Relaxed structures: Fm-3m NaI(100) on Fd-3m Si(100)

4 cells of NaI(100) on 5 of Si(100), with [01-1] along [01-3]; the film is strained by −4.8% and −4.8% in the plane and +2.4% along its normal. The learned potential PET-MAD placed the film on the substrate, for up to three pairs of terminations. DFT then relaxed up to 6 Å on each side of the interface, with the rest of the substrate held and the rest of the film rigid, and the same atoms of each slab alone.

The interface (10 H, 24 I, 24 Na and 85 Si atoms), relaxed in r2SCAN+rVV10:
143
Lattice="3.8403 7.6806 0 -7.6806 3.8403 0 0 0 56" pbc="T T F"
H -1.918 1.659 6.792
H -5.758 5.5 6.792
H -1.918 5.5 6.792
H 1.923 5.5 6.792
H -1.918 9.34 6.792
H -5.766 3.691 7.942
H -1.926 3.691 7.942
H -5.766 7.531 7.942
H -1.926 7.531 7.942
H 1.915 7.531 7.942
Si -1.92 2.223 8.165
Si -5.761 6.063 8.165
Si -1.92 6.063 8.165
Si 1.92 6.063 8.165
Si -1.92 9.904 8.165
Si -0.001 1.895 9.457
Si -3.842 5.736 9.457
Si -0.001 5.736 9.457
Si -3.842 9.576 9.457
Si -0.001 9.576 9.457
Si -3.84 3.818 10.813
Si 0 3.818 10.813
Si -3.84 7.658 10.813
Si 0 7.658 10.813
Si -3.84 11.498 10.813
Si -5.761 3.842 12.169
Si -1.921 3.842 12.169
Si 1.92 3.842 12.169
Si -1.921 7.683 12.169
Si 1.92 7.683 12.169
Si -1.92 1.92 13.524
Si -5.76 5.76 13.524
Si -1.92 5.76 13.524
Si 1.92 5.76 13.524
Si -1.92 9.601 13.524
Si -3.84 1.92 14.882
Si 0 1.92 14.882
Si -3.84 5.76 14.882
Si 0 5.76 14.882
Si -3.84 9.601 14.882
Si 0 0 16.239
Si -3.84 3.84 16.239
Si 0 3.84 16.239
Si -3.84 7.681 16.239
Si 0 7.681 16.239
Si -5.76 3.84 17.597
Si -1.92 3.84 17.597
Si 1.92 3.84 17.597
Si -1.92 7.681 17.597
Si 1.92 7.681 17.597
Si -1.92 1.92 18.955
Si -5.76 5.76 18.955
Si -1.92 5.76 18.955
Si 1.92 5.76 18.955
Si -1.92 9.601 18.955
Si -3.84 1.92 20.312
Si 0 1.92 20.312
Si -3.84 5.76 20.312
Si 0 5.76 20.312
Si -3.84 9.601 20.312
Si 0 0 21.67
Si -3.84 3.84 21.67
Si 0 3.84 21.67
Si -3.84 7.681 21.67
Si 0 7.681 21.67
Si -5.76 3.84 23.028
Si -1.92 3.84 23.028
Si 1.92 3.84 23.028
Si -1.92 7.681 23.028
Si 1.92 7.681 23.028
Si -1.92 1.92 24.386
Si -5.76 5.76 24.386
Si -1.92 5.76 24.386
Si 1.92 5.76 24.386
Si -1.92 9.601 24.386
Si -0.006 1.985 25.741
Si -3.851 5.691 25.716
Si 0.003 9.531 25.732
Si -3.839 9.661 25.735
Si 0.008 5.773 25.801
Si -3.855 7.668 26.959
Si 0.042 0.097 27.112
Si -3.883 3.744 27.071
Si 0.008 3.858 27.196
Si -0.006 7.678 27.207
Si -2.036 7.745 28.427
Si -2.001 3.763 28.481
Si -5.736 3.874 28.502
Si -5.667 7.568 28.481
Si 1.951 7.81 28.555
Si -4.79 9.602 29.211
Si -2.771 5.766 29.455
Si -2.543 9.632 29.736
Si -1.279 2.006 29.868
Si -5.155 5.726 29.873
I -1.518 5.966 31.943
I -3.327 2.221 32.209
Na -0.356 3.067 32.563
Na -4.481 5.143 32.741
Na -2.436 8.954 32.666
Na 1.412 7.068 32.765
I -5.33 8.085 32.985
I -7.256 4.087 33.146
Na -3.392 2.246 36.14
I -0.542 3.209 36.069
I -4.335 5.108 36.05
I 1.344 7.048 36.099
Na -5.322 8.006 36.107
I -2.397 8.912 36.054
Na -7.25 4.138 36.191
Na -1.49 6.05 36.28
I -3.412 2.231 39.387
Na -0.532 3.191 39.387
I -7.252 4.151 39.387
Na -4.372 5.111 39.387
I -1.492 6.071 39.387
Na 1.388 7.031 39.387
I -5.332 7.992 39.387
Na -2.452 8.951 39.387
Na -3.412 2.231 42.653
I -0.532 3.191 42.653
Na -7.252 4.151 42.653
I -4.372 5.111 42.653
Na -1.492 6.071 42.653
I 1.388 7.031 42.653
Na -5.332 7.992 42.653
I -2.452 8.951 42.653
I -3.411 2.233 45.864
Na -0.533 3.192 45.948
I -7.252 4.153 45.864
Na -4.373 5.112 45.948
I -1.491 6.073 45.864
Na 1.387 7.032 45.948
I -5.332 7.994 45.864
Na -2.453 8.952 45.948
Na -3.404 2.237 48.987
Na -7.244 4.157 48.987
Na -1.483 6.078 48.987
Na -5.324 7.998 48.987
I -0.524 3.197 49.239
I -4.364 5.117 49.239
I 1.396 7.038 49.239
I -2.444 8.958 49.239

The strained slab of Fm-3m NaI(100) alone (24 I and 24 Na atoms), relaxed in r2SCAN+rVV10:
48
Lattice="3.8403 7.6806 0 -7.6806 3.8403 0 0 0 30.24" pbc="T T F"
I -3.415 2.235 6.904
I -7.256 4.153 6.907
I -1.494 6.076 6.905
I -5.337 7.994 6.9
Na -0.535 3.195 7.148
Na -4.375 5.114 7.147
Na 1.385 7.035 7.149
Na -2.458 8.956 7.147
Na -3.415 2.235 10.171
Na -7.257 4.154 10.182
Na -1.496 6.077 10.177
Na -5.336 7.994 10.165
I -0.537 3.195 10.276
I -4.378 5.114 10.274
I 1.383 7.034 10.276
I -2.457 8.955 10.274
I -3.42 2.232 13.488
Na -0.539 3.192 13.488
I -7.26 4.152 13.488
Na -4.38 5.112 13.488
I -1.499 6.072 13.488
Na 1.381 7.032 13.488
I -5.34 7.992 13.488
Na -2.46 8.952 13.488
Na -3.42 2.232 16.754
I -0.539 3.192 16.754
Na -7.26 4.152 16.754
I -4.38 5.112 16.754
Na -1.499 6.072 16.754
I 1.381 7.032 16.754
Na -5.34 7.992 16.754
I -2.46 8.952 16.754
I -3.419 2.234 19.964
Na -0.54 3.193 20.049
I -7.26 4.154 19.964
Na -4.381 5.113 20.049
I -1.499 6.074 19.964
Na 1.38 7.033 20.049
I -5.339 7.994 19.964
Na -2.461 8.953 20.049
Na -3.411 2.238 23.088
Na -7.252 4.158 23.088
Na -1.491 6.078 23.088
Na -5.331 7.999 23.088
I -0.531 3.198 23.34
I -4.372 5.118 23.34
I 1.389 7.038 23.34
I -2.452 8.959 23.34
